Relaxed surfaces of V3MoO6 (Ia-3)

Miller indices refer to the conventional cell with roughly a = 9.6 Å. A slab's termination, or an adsorbate's site, needn't be the most stable one. Unless it was free, the lattice is the bulk crystal's, which may come from another functional.

A (111) slab (12 Mo, 72 O and 36 V atoms, net moment 18 μB), relaxed in r2SCAN+U:
120
Lattice="13.5049 0 0 6.7525 11.7033 0 0 0 22.0301" pbc="T T F"
O 13.561 5.845 6.105
O 11.821 8.733 6.112
O 15.164 8.821 6.109
O 10.284 5.693 6.376
O 16.967 6.053 6.37
O 13.273 11.663 6.37
O 5.231 2.897 6.519
O 8.378 3.09 6.526
O 11.722 3.134 6.494
O 6.651 5.704 6.515
O 18.421 8.588 6.536
O 10.316 11.65 6.51
V 6.885 1.804 6.923
V 4.88 4.844 6.921
V 8.52 5.062 6.909
V 15.246 5.218 6.892
V 10.427 7.603 6.92
Mo 13.507 7.785 6.933
V 14.849 10.588 6.898
Mo 3.47 1.951 7.045
Mo 10.084 2.009 7.035
Mo 6.72 7.721 7.033
V 12.087 4.978 7.075
V 16.644 7.983 7.069
V 11.758 10.441 7.057
V 13.191 2.107 7.285
O 7.044 9.872 7.343
V 18.578 10.381 7.305
V 8.683 10.979 7.322
O 11.799 0.665 7.378
O 1.436 1.209 7.404
O 8.55 0.678 7.707
O 3.074 3.936 7.707
O 13.869 3.925 7.698
O 8.636 7.062 7.701
O 9.95 9.398 7.668
O 16.67 10.075 7.682
O 11.92 6.876 8.022
O 15.105 6.855 7.997
O 13.503 9.633 8.001
O 6.614 1.993 8.836
O 8.457 4.734 8.826
O 5.18 4.982 8.84
O 3.512 1.751 9.074
O 10.237 2.16 9.064
O 11.622 4.604 9.097
O 6.511 7.809 9.059
O 17.19 7.779 9.095
O 11.68 11.025 9.066
O 13.276 1.851 9.285
O 18.78 10.614 9.298
O 8.426 11.005 9.286
V 11.603 0.831 9.638
V 8.444 1.124 9.623
V 1.656 1.295 9.634
V 3.539 3.821 9.626
V 8.285 6.755 9.606
V 6.997 9.652 9.628
Mo 10.111 9.774 9.721
Mo 6.751 3.9 9.767
Mo 13.501 3.913 9.771
Mo 16.88 9.754 9.761
V 5.215 1.046 9.935
V 9.966 3.989 9.907
V 11.835 6.538 9.919
V 5.057 6.676 9.917
V 15.406 6.974 9.894
V 13.252 9.854 9.884
O 13.724 5.973 10.245
O 11.792 8.54 10.219
O 14.979 8.895 10.221
O 9.82 0.024 10.435
O 1.878 3.222 10.444
O 8.578 8.503 10.435
O 3.269 5.645 10.47
O 9.979 6.057 10.47
O 13.736 11.69 10.483
O 8.324 2.82 10.692
O 5.046 3.068 10.709
O 6.886 5.804 10.7
O 11.906 0.948 11.534
O 1.571 0.955 11.517
O 6.757 9.884 11.521
O 4.864 0.742 11.847
O 10.434 3.864 11.82
O 13.132 3.898 11.844
O 4.953 7.12 11.833
O 17.1 9.435 11.838
O 10.27 10.168 11.79
O 12.064 6.632 12.105
O 15.219 7.138 12.142
V 11.488 8.681 12.17
V 15.185 9.117 12.215
O 13.238 9.605 12.195
V 13.789 5.733 12.25
V 8.495 9.071 12.443
Mo 6.784 0.068 12.514
V 14.907 2.857 12.468
Mo 3.412 5.79 12.501
Mo 10.065 5.85 12.495
V 17.12 11.521 12.46
Mo 13.503 0.022 12.602
V 3.065 0.245 12.616
V 11.76 2.59 12.64
V 4.993 2.748 12.629
V 8.626 2.964 12.61
V 6.628 5.993 12.612
V 5.413 8.919 12.621
O 6.857 2.091 13.014
O 5.13 4.714 13.012
O 8.28 4.906 13.015
O 9.955 7.856 12.991
O 15.346 10.915 12.992
O 15.27 4.69 13.056
O 7.003 7.851 13.135
O 10.042 1.751 13.161
O 3.217 2.134 13.161
O 13.443 1.965 13.43
O 18.602 10.681 13.419
O 8.447 10.775 13.411

A (111) slab with H2O added as an adsorbate (2 H, 12 Mo, 73 O and 36 V atoms, net moment 18 μB), relaxed in r2SCAN+U with the first 40 atoms held:
123
Lattice="13.5049 0 0 6.7525 11.7033 0 0 0 22.0301" pbc="T T F"
O 13.561 5.845 6.105
O 11.821 8.733 6.112
O 15.164 8.821 6.109
O 10.284 5.693 6.376
O 16.967 6.053 6.37
O 13.273 11.663 6.37
O 5.231 2.897 6.519
O 8.378 3.09 6.526
O 11.722 3.134 6.494
O 6.651 5.704 6.515
O 18.421 8.588 6.536
O 10.316 11.65 6.51
V 6.885 1.804 6.923
V 4.88 4.844 6.921
V 8.52 5.062 6.909
V 15.246 5.218 6.892
V 10.427 7.603 6.92
Mo 13.507 7.785 6.933
V 14.849 10.588 6.898
Mo 3.47 1.951 7.045
Mo 10.084 2.009 7.035
Mo 6.72 7.721 7.033
V 12.087 4.978 7.075
V 16.644 7.983 7.069
V 11.758 10.441 7.057
V 13.191 2.107 7.285
O 7.044 9.872 7.343
V 18.578 10.381 7.305
V 8.683 10.979 7.322
O 11.799 0.665 7.378
O 1.436 1.209 7.404
O 8.55 0.678 7.707
O 3.074 3.936 7.707
O 13.869 3.925 7.698
O 8.636 7.062 7.701
O 9.95 9.398 7.668
O 16.67 10.075 7.682
O 11.92 6.876 8.022
O 15.105 6.855 7.997
O 13.503 9.633 8.001
O 6.611 1.995 8.834
O 8.457 4.735 8.826
O 5.179 4.982 8.84
O 3.513 1.75 9.075
O 10.236 2.158 9.065
O 11.623 4.604 9.096
O 6.512 7.809 9.06
O 17.19 7.778 9.094
O 11.682 11.026 9.067
O 13.276 1.849 9.286
O 18.78 10.614 9.298
O 8.426 11.005 9.287
V 11.601 0.831 9.639
V 8.431 1.117 9.624
V 1.657 1.294 9.635
V 3.538 3.819 9.625
V 8.285 6.755 9.605
V 6.998 9.652 9.627
Mo 10.113 9.776 9.722
Mo 6.751 3.9 9.764
Mo 13.501 3.911 9.77
Mo 16.879 9.753 9.76
V 5.222 1.042 9.943
V 9.966 3.987 9.904
V 11.836 6.539 9.918
V 5.056 6.676 9.916
V 15.404 6.974 9.893
V 13.257 9.868 9.883
O 13.724 5.97 10.244
O 11.795 8.542 10.219
O 14.978 8.894 10.222
O 9.819 0.019 10.441
O 1.878 3.222 10.447
O 8.58 8.503 10.436
O 3.269 5.645 10.47
O 9.98 6.056 10.47
O 13.743 11.696 10.485
O 8.322 2.821 10.69
O 5.047 3.067 10.709
O 6.886 5.804 10.7
O 11.904 0.95 11.537
O 1.573 0.953 11.52
O 6.758 9.885 11.522
O 10.434 3.862 11.819
O 13.132 3.894 11.844
O 4.953 7.122 11.833
O 17.104 9.433 11.834
O 10.268 10.171 11.79
O 4.868 0.739 11.859
O 12.066 6.628 12.103
O 15.217 7.135 12.141
V 13.788 5.728 12.248
V 11.49 8.681 12.165
V 15.195 9.109 12.217
O 13.239 9.596 12.216
V 8.499 9.072 12.443
V 14.908 2.856 12.47
Mo 3.412 5.791 12.501
Mo 10.069 5.852 12.494
V 17.117 11.52 12.458
Mo 6.754 0.025 12.565
Mo 13.503 0.022 12.602
V 3.068 0.245 12.623
V 11.757 2.589 12.642
V 4.993 2.754 12.624
V 8.624 2.974 12.6
V 6.627 5.996 12.61
V 5.415 8.919 12.62
O 6.85 2.128 13.042
O 5.128 4.722 13.016
O 8.283 4.91 13.017
O 9.958 7.857 12.992
O 15.356 10.885 13.034
O 15.27 4.69 13.058
O 7.003 7.851 13.137
O 10.031 1.748 13.171
O 3.218 2.137 13.163
O 13.441 1.965 13.433
O 18.598 10.682 13.42
O 8.444 10.775 13.414
O 6.648 0.115 14.811
H 6.784 1.082 14.818
H 14.269 11.437 15.01

A (111) slab with H2O added as an adsorbate (2 H, 12 Mo, 73 O and 36 V atoms, net moment 18 μB), relaxed in r2SCAN+U with the first 40 atoms held:
123
Lattice="13.5049 0 0 6.7525 11.7033 0 0 0 22.0301" pbc="T T F"
O 13.561 5.845 6.105
O 11.821 8.733 6.112
O 15.164 8.821 6.109
O 10.284 5.693 6.376
O 16.967 6.053 6.37
O 13.273 11.663 6.37
O 5.231 2.897 6.519
O 8.378 3.09 6.526
O 11.722 3.134 6.494
O 6.651 5.704 6.515
O 18.421 8.588 6.536
O 10.316 11.65 6.51
V 6.885 1.804 6.923
V 4.88 4.844 6.921
V 8.52 5.062 6.909
V 15.246 5.218 6.892
V 10.427 7.603 6.92
Mo 13.507 7.785 6.933
V 14.849 10.588 6.898
Mo 3.47 1.951 7.045
Mo 10.084 2.009 7.035
Mo 6.72 7.721 7.033
V 12.087 4.978 7.075
V 16.644 7.983 7.069
V 11.758 10.441 7.057
V 13.191 2.107 7.285
O 7.044 9.872 7.343
V 18.578 10.381 7.305
V 8.683 10.979 7.322
O 11.799 0.665 7.378
O 1.436 1.209 7.404
O 8.55 0.678 7.707
O 3.074 3.936 7.707
O 13.869 3.925 7.698
O 8.636 7.062 7.701
O 9.95 9.398 7.668
O 16.67 10.075 7.682
O 11.92 6.876 8.022
O 15.105 6.855 7.997
O 13.503 9.633 8.001
O 6.602 1.992 8.828
O 8.429 4.737 8.815
O 5.17 5.002 8.843
O 3.505 1.752 9.073
O 10.234 2.149 9.062
O 11.622 4.596 9.088
O 6.505 7.815 9.061
O 17.191 7.793 9.116
O 11.681 11.027 9.055
O 13.281 1.847 9.288
O 18.782 10.618 9.314
O 8.416 11.003 9.292
V 8.435 1.121 9.619
V 1.65 1.293 9.643
V 3.53 3.828 9.626
V 8.303 6.744 9.608
V 6.992 9.652 9.605
V 11.603 0.847 9.696
Mo 10.111 9.783 9.723
Mo 6.735 3.899 9.758
Mo 13.506 3.903 9.775
Mo 16.86 9.773 9.762
V 5.207 1.047 9.922
V 9.945 3.986 9.863
V 11.817 6.499 9.907
V 5.059 6.688 9.939
V 15.402 6.98 9.907
V 13.243 9.859 9.876
O 13.749 5.961 10.242
O 11.782 8.526 10.197
O 14.962 8.906 10.239
O 8.578 8.517 10.422
O 9.808 0.038 10.466
O 1.885 3.217 10.452
O 3.291 5.662 10.489
O 9.948 6.082 10.469
O 13.726 11.683 10.48
O 8.294 2.806 10.672
O 5.035 3.073 10.708
O 6.875 5.804 10.699
O 1.549 0.944 11.531
O 11.894 0.991 11.578
O 6.756 9.796 11.56
O 10.43 3.801 11.714
O 4.853 0.744 11.824
O 13.174 3.885 11.846
O 17.053 9.48 11.83
O 10.279 10.174 11.784
O 5.029 7.155 11.904
O 12.103 6.587 12.042
V 11.563 8.577 12.115
O 15.229 7.147 12.157
V 15.157 9.13 12.244
V 13.804 5.695 12.258
O 13.207 9.611 12.257
V 8.621 9.1 12.413
Mo 6.761 0.065 12.513
V 14.908 2.842 12.491
Mo 3.421 5.814 12.515
V 5.334 9.025 12.524
V 17.071 11.605 12.489
Mo 13.477 0.033 12.62
V 3.065 0.225 12.604
V 4.981 2.714 12.617
V 8.618 2.938 12.589
Mo 10.239 5.695 12.576
V 6.647 5.837 12.606
V 11.74 2.728 12.8
O 6.837 2.084 13.014
O 5.134 4.693 13.016
O 8.276 4.831 13.015
O 10.014 7.863 12.968
O 15.31 10.923 13.033
O 15.323 4.678 13.058
O 10.019 1.761 13.225
O 3.222 2.108 13.171
O 7.108 7.768 13.312
O 18.538 10.693 13.433
O 8.446 10.763 13.414
O 13.45 1.946 13.457
O 11.323 4.464 13.995
H 7.406 7.757 14.229
H 11.089 4.367 14.92

A (111) slab with NH3 added as an adsorbate (3 H, 12 Mo, 1 N, 72 O and 36 V atoms, net moment 18 μB), relaxed in r2SCAN+U with the first 40 atoms held:
124
Lattice="13.5049 0 0 6.7525 11.7033 0 0 0 22.0301" pbc="T T F"
O 13.561 5.845 6.105
O 11.821 8.733 6.112
O 15.164 8.821 6.109
O 10.284 5.693 6.376
O 16.967 6.053 6.37
O 13.273 11.663 6.37
O 5.231 2.897 6.519
O 8.378 3.09 6.526
O 11.722 3.134 6.494
O 6.651 5.704 6.515
O 18.421 8.588 6.536
O 10.316 11.65 6.51
V 6.885 1.804 6.923
V 4.88 4.844 6.921
V 8.52 5.062 6.909
V 15.246 5.218 6.892
V 10.427 7.603 6.92
Mo 13.507 7.785 6.933
V 14.849 10.588 6.898
Mo 3.47 1.951 7.045
Mo 10.084 2.009 7.035
Mo 6.72 7.721 7.033
V 12.087 4.978 7.075
V 16.644 7.983 7.069
V 11.758 10.441 7.057
V 13.191 2.107 7.285
O 7.044 9.872 7.343
V 18.578 10.381 7.305
V 8.683 10.979 7.322
O 11.799 0.665 7.378
O 1.436 1.209 7.404
O 8.55 0.678 7.707
O 3.074 3.936 7.707
O 13.869 3.925 7.698
O 8.636 7.062 7.701
O 9.95 9.398 7.668
O 16.67 10.075 7.682
O 11.92 6.876 8.022
O 15.105 6.855 7.997
O 13.503 9.633 8.001
O 6.611 1.993 8.832
O 8.457 4.735 8.825
O 5.179 4.982 8.839
O 3.513 1.748 9.075
O 10.238 2.157 9.064
O 11.623 4.603 9.095
O 6.512 7.809 9.06
O 17.189 7.777 9.093
O 11.685 11.027 9.067
O 13.276 1.848 9.286
O 18.781 10.613 9.298
O 8.426 11.005 9.288
V 11.6 0.83 9.639
V 8.427 1.114 9.627
V 1.657 1.294 9.635
V 3.538 3.818 9.624
V 8.285 6.755 9.605
V 6.998 9.652 9.627
Mo 10.114 9.776 9.72
Mo 6.751 3.899 9.763
Mo 13.501 3.909 9.77
Mo 16.88 9.753 9.759
V 5.226 1.041 9.945
V 9.965 3.985 9.902
V 11.836 6.536 9.917
V 5.055 6.675 9.915
V 15.403 6.975 9.893
V 13.259 9.876 9.886
O 13.724 5.969 10.243
O 11.796 8.541 10.215
O 14.977 8.896 10.221
O 9.822 0.017 10.439
O 1.878 3.22 10.448
O 8.581 8.503 10.435
O 3.267 5.644 10.468
O 9.98 6.057 10.468
O 13.745 11.7 10.5
O 8.326 2.822 10.682
O 5.046 3.068 10.706
O 6.886 5.803 10.699
O 11.903 0.947 11.538
O 1.563 0.956 11.521
O 6.759 9.885 11.523
O 10.432 3.861 11.818
O 13.131 3.892 11.844
O 4.953 7.118 11.832
O 17.107 9.426 11.832
O 10.26 10.167 11.787
O 4.854 0.733 11.854
O 12.062 6.62 12.099
O 15.215 7.134 12.141
V 13.788 5.729 12.247
V 11.488 8.672 12.155
V 15.198 9.114 12.212
O 13.23 9.578 12.234
V 8.497 9.07 12.441
V 14.902 2.856 12.472
Mo 3.41 5.788 12.499
Mo 10.063 5.847 12.493
V 17.11 11.517 12.455
Mo 6.727 0.015 12.601
Mo 13.498 0.02 12.607
V 3.06 0.245 12.61
V 11.751 2.586 12.64
V 4.995 2.749 12.62
V 8.615 2.963 12.597
V 6.625 5.991 12.61
V 5.415 8.917 12.618
O 6.842 2.13 13.005
O 5.125 4.719 13.018
O 8.279 4.907 13.018
O 9.959 7.855 12.998
O 15.351 10.885 13.01
O 15.267 4.689 13.063
O 7.004 7.848 13.136
O 10.027 1.743 13.166
O 3.214 2.134 13.17
O 13.435 1.965 13.438
O 18.596 10.678 13.422
O 8.445 10.774 13.419
N 13.234 11.675 14.863
H 6.645 0.942 15.119
H 14.009 11.131 15.228
H 12.388 11.37 15.329

A (111) slab with NH3 added as an adsorbate (3 H, 12 Mo, 1 N, 72 O and 36 V atoms, net moment 18 μB), relaxed in r2SCAN+U with the first 40 atoms held:
124
Lattice="13.5049 0 0 6.7525 11.7033 0 0 0 22.0301" pbc="T T F"
O 13.561 5.845 6.105
O 11.821 8.733 6.112
O 15.164 8.821 6.109
O 10.284 5.693 6.376
O 16.967 6.053 6.37
O 13.273 11.663 6.37
O 5.231 2.897 6.519
O 8.378 3.09 6.526
O 11.722 3.134 6.494
O 6.651 5.704 6.515
O 18.421 8.588 6.536
O 10.316 11.65 6.51
V 6.885 1.804 6.923
V 4.88 4.844 6.921
V 8.52 5.062 6.909
V 15.246 5.218 6.892
V 10.427 7.603 6.92
Mo 13.507 7.785 6.933
V 14.849 10.588 6.898
Mo 3.47 1.951 7.045
Mo 10.084 2.009 7.035
Mo 6.72 7.721 7.033
V 12.087 4.978 7.075
V 16.644 7.983 7.069
V 11.758 10.441 7.057
V 13.191 2.107 7.285
O 7.044 9.872 7.343
V 18.578 10.381 7.305
V 8.683 10.979 7.322
O 11.799 0.665 7.378
O 1.436 1.209 7.404
O 8.55 0.678 7.707
O 3.074 3.936 7.707
O 13.869 3.925 7.698
O 8.636 7.062 7.701
O 9.95 9.398 7.668
O 16.67 10.075 7.682
O 11.92 6.876 8.022
O 15.105 6.855 7.997
O 13.503 9.633 8.001
O 6.615 1.993 8.835
O 8.457 4.735 8.825
O 5.182 4.985 8.838
O 3.511 1.751 9.074
O 10.236 2.159 9.065
O 11.619 4.605 9.094
O 6.509 7.81 9.06
O 17.19 7.775 9.098
O 11.68 11.024 9.066
O 13.274 1.85 9.285
O 18.778 10.612 9.299
O 8.423 11.007 9.287
V 11.603 0.83 9.638
V 8.443 1.123 9.622
V 1.656 1.298 9.634
V 3.538 3.839 9.631
V 8.284 6.758 9.604
V 6.996 9.651 9.628
Mo 10.108 9.778 9.721
Mo 6.75 3.9 9.763
Mo 13.499 3.914 9.768
Mo 16.876 9.751 9.76
V 5.213 1.048 9.931
V 9.964 3.99 9.905
V 11.836 6.538 9.917
V 5.048 6.669 9.925
V 15.42 6.955 9.896
V 13.253 9.851 9.884
O 13.723 5.974 10.241
O 11.788 8.542 10.217
O 14.976 8.885 10.218
O 9.819 0.023 10.437
O 1.869 3.223 10.447
O 8.577 8.504 10.439
O 3.274 5.629 10.49
O 9.978 6.059 10.468
O 13.736 11.688 10.481
O 8.322 2.82 10.692
O 5.048 3.066 10.702
O 6.886 5.807 10.696
O 11.907 0.948 11.537
O 1.57 0.958 11.52
O 6.764 9.894 11.524
O 4.862 0.746 11.845
O 10.43 3.867 11.817
O 13.122 3.899 11.837
O 4.953 7.138 11.841
O 17.1 9.443 11.838
O 10.266 10.175 11.79
O 12.061 6.635 12.099
V 13.788 5.734 12.244
O 15.208 7.156 12.162
V 11.488 8.686 12.163
V 15.188 9.13 12.207
O 13.234 9.611 12.198
V 8.501 9.077 12.446
Mo 6.781 0.072 12.51
V 14.904 2.87 12.458
Mo 10.068 5.854 12.492
V 17.119 11.526 12.462
Mo 13.504 0.028 12.607
V 3.068 0.256 12.615
V 11.761 2.594 12.636
V 4.999 2.76 12.618
V 8.627 2.968 12.607
Mo 3.409 5.872 12.592
V 6.634 5.992 12.602
V 5.422 8.924 12.614
O 6.859 2.093 13.018
O 5.173 4.712 13.01
O 8.288 4.91 13.021
O 9.959 7.862 12.998
O 15.343 10.92 13.003
O 15.236 4.701 13.069
O 7.005 7.856 13.146
O 10.043 1.754 13.164
O 3.22 2.15 13.164
O 13.442 1.973 13.434
O 18.6 10.684 13.426
O 8.451 10.784 13.418
N 16.981 6.127 14.845
H 4.304 5.619 15.143
H 16.168 5.597 15.15
H 16.971 7.027 15.31

A (111) slab with NH3 added as an adsorbate (3 H, 12 Mo, 1 N, 72 O and 36 V atoms, net moment 18 μB), relaxed in r2SCAN+U with the first 40 atoms held:
124
Lattice="13.5049 0 0 6.7525 11.7033 0 0 0 22.0301" pbc="T T F"
O 13.561 5.845 6.105
O 11.821 8.733 6.112
O 15.164 8.821 6.109
O 10.284 5.693 6.376
O 16.967 6.053 6.37
O 13.273 11.663 6.37
O 5.231 2.897 6.519
O 8.378 3.09 6.526
O 11.722 3.134 6.494
O 6.651 5.704 6.515
O 18.421 8.588 6.536
O 10.316 11.65 6.51
V 6.885 1.804 6.923
V 4.88 4.844 6.921
V 8.52 5.062 6.909
V 15.246 5.218 6.892
V 10.427 7.603 6.92
Mo 13.507 7.785 6.933
V 14.849 10.588 6.898
Mo 3.47 1.951 7.045
Mo 10.084 2.009 7.035
Mo 6.72 7.721 7.033
V 12.087 4.978 7.075
V 16.644 7.983 7.069
V 11.758 10.441 7.057
V 13.191 2.107 7.285
O 7.044 9.872 7.343
V 18.578 10.381 7.305
V 8.683 10.979 7.322
O 11.799 0.665 7.378
O 1.436 1.209 7.404
O 8.55 0.678 7.707
O 3.074 3.936 7.707
O 13.869 3.925 7.698
O 8.636 7.062 7.701
O 9.95 9.398 7.668
O 16.67 10.075 7.682
O 11.92 6.876 8.022
O 15.105 6.855 7.997
O 13.503 9.633 8.001
O 6.615 1.995 8.836
O 8.46 4.733 8.827
O 5.181 4.984 8.839
O 3.511 1.752 9.074
O 10.238 2.161 9.064
O 11.626 4.603 9.099
O 6.512 7.807 9.059
O 17.189 7.781 9.096
O 11.678 11.026 9.066
O 13.279 1.849 9.286
O 18.779 10.613 9.298
O 8.423 11 9.286
V 11.606 0.831 9.636
V 8.445 1.125 9.622
V 3.537 3.822 9.623
V 8.286 6.753 9.604
V 6.997 9.651 9.624
V 1.659 1.292 9.656
Mo 10.107 9.78 9.726
Mo 6.752 3.901 9.766
Mo 13.506 3.91 9.772
Mo 16.878 9.755 9.762
V 5.209 1.049 9.929
V 9.968 3.988 9.908
V 11.837 6.537 9.918
V 5.056 6.677 9.915
V 15.404 6.975 9.894
V 13.249 9.854 9.882
O 13.725 5.97 10.246
O 11.791 8.54 10.217
O 14.975 8.896 10.223
O 9.821 0.026 10.436
O 8.58 8.499 10.436
O 1.883 3.224 10.455
O 3.268 5.648 10.468
O 9.981 6.057 10.472
O 13.74 11.684 10.471
O 8.324 2.82 10.696
O 5.045 3.077 10.706
O 6.888 5.805 10.701
O 1.606 0.944 11.524
O 11.909 0.953 11.532
O 6.753 9.875 11.517
O 4.874 0.758 11.838
O 10.438 3.864 11.821
O 13.139 3.893 11.846
O 4.952 7.121 11.83
O 17.097 9.436 11.839
O 10.262 10.158 11.798
O 12.066 6.629 12.105
O 15.216 7.141 12.146
V 11.481 8.684 12.162
V 15.179 9.123 12.217
O 13.229 9.612 12.212
V 13.791 5.728 12.25
V 8.488 9.057 12.439
Mo 6.782 0.088 12.497
V 14.928 2.845 12.474
Mo 3.41 5.792 12.499
Mo 10.069 5.85 12.497
V 17.12 11.524 12.459
Mo 13.511 0.018 12.585
V 11.771 2.59 12.641
V 4.988 2.751 12.622
V 8.632 2.967 12.611
V 6.625 5.992 12.611
V 5.408 8.92 12.619
V 3.115 0.216 12.721
O 6.857 2.097 13.028
O 5.128 4.719 13.018
O 8.284 4.907 13.021
O 9.958 7.856 13.013
O 15.346 10.918 12.995
O 15.273 4.689 13.062
O 6.997 7.847 13.143
O 10.049 1.754 13.168
O 3.227 2.147 13.205
O 13.454 1.955 13.431
O 8.413 10.746 13.431
O 18.606 10.685 13.415
N 10.82 11.375 14.66
H 11.636 10.788 14.8
H 10.015 10.866 15.024
H 4.186 0.506 15.226

A (111) slab with NH3 added as an adsorbate (3 H, 12 Mo, 1 N, 72 O and 36 V atoms, net moment 18 μB), relaxed in r2SCAN+U with the first 40 atoms held:
124
Lattice="13.5049 0 0 6.7525 11.7033 0 0 0 22.0301" pbc="T T F"
O 13.561 5.845 6.105
O 11.821 8.733 6.112
O 15.164 8.821 6.109
O 10.284 5.693 6.376
O 16.967 6.053 6.37
O 13.273 11.663 6.37
O 5.231 2.897 6.519
O 8.378 3.09 6.526
O 11.722 3.134 6.494
O 6.651 5.704 6.515
O 18.421 8.588 6.536
O 10.316 11.65 6.51
V 6.885 1.804 6.923
V 4.88 4.844 6.921
V 8.52 5.062 6.909
V 15.246 5.218 6.892
V 10.427 7.603 6.92
Mo 13.507 7.785 6.933
V 14.849 10.588 6.898
Mo 3.47 1.951 7.045
Mo 10.084 2.009 7.035
Mo 6.72 7.721 7.033
V 12.087 4.978 7.075
V 16.644 7.983 7.069
V 11.758 10.441 7.057
V 13.191 2.107 7.285
O 7.044 9.872 7.343
V 18.578 10.381 7.305
V 8.683 10.979 7.322
O 11.799 0.665 7.378
O 1.436 1.209 7.404
O 8.55 0.678 7.707
O 3.074 3.936 7.707
O 13.869 3.925 7.698
O 8.636 7.062 7.701
O 9.95 9.398 7.668
O 16.67 10.075 7.682
O 11.92 6.876 8.022
O 15.105 6.855 7.997
O 13.503 9.633 8.001
O 6.61 1.999 8.836
O 8.452 4.732 8.829
O 5.184 4.98 8.841
O 3.516 1.752 9.076
O 10.23 2.162 9.067
O 11.623 4.602 9.094
O 6.512 7.808 9.06
O 17.193 7.774 9.091
O 11.679 11.029 9.068
O 13.277 1.849 9.286
O 18.785 10.616 9.297
O 8.423 11.006 9.286
V 11.597 0.833 9.639
V 8.416 1.103 9.628
V 1.66 1.294 9.635
V 3.54 3.82 9.622
V 8.284 6.756 9.605
V 6.997 9.652 9.627
Mo 10.11 9.779 9.72
Mo 6.748 3.898 9.774
Mo 13.503 3.91 9.769
Mo 16.885 9.753 9.757
V 9.966 3.989 9.894
V 11.838 6.538 9.915
V 5.057 6.676 9.917
V 15.404 6.978 9.891
V 13.259 9.874 9.883
V 5.23 1.038 9.955
O 13.726 5.969 10.241
O 11.785 8.537 10.215
O 14.985 8.896 10.218
O 9.826 0.015 10.436
O 1.88 3.223 10.447
O 8.58 8.502 10.436
O 3.27 5.645 10.468
O 9.98 6.059 10.465
O 13.752 11.686 10.466
O 8.314 2.811 10.718
O 5.046 3.072 10.717
O 6.887 5.804 10.708
O 11.904 0.949 11.536
O 1.574 0.955 11.522
O 6.76 9.883 11.522
O 10.452 3.88 11.809
O 13.133 3.895 11.844
O 4.956 7.118 11.837
O 17.119 9.424 11.83
O 10.263 10.178 11.785
O 4.852 0.765 11.871
O 12.071 6.63 12.096
O 15.215 7.133 12.136
V 13.792 5.736 12.245
V 11.501 8.682 12.155
V 15.211 9.122 12.213
O 13.233 9.575 12.206
V 8.5 9.07 12.442
V 14.893 2.859 12.465
Mo 3.4 5.804 12.497
Mo 10.086 5.876 12.49
V 17.105 11.515 12.455
Mo 13.5 0.018 12.6
V 3.062 0.229 12.626
V 11.773 2.589 12.641
V 4.887 2.786 12.636
V 8.704 3.035 12.585
V 6.622 6.003 12.615
V 5.415 8.925 12.626
Mo 13.441 11.658 12.637
O 5.108 4.718 13.016
O 8.297 4.924 13.015
O 9.965 7.868 12.998
O 15.355 10.882 12.99
O 6.847 2.18 13.127
O 15.269 4.687 13.052
O 7.004 7.846 13.139
O 10.046 1.774 13.162
O 3.186 2.134 13.193
O 13.443 1.961 13.436
O 18.598 10.684 13.419
O 8.439 10.769 13.416
H 6.752 1.781 14.055
N 6.281 0.206 14.696
H 5.354 0.128 15.099
H 13.663 11.422 15.325
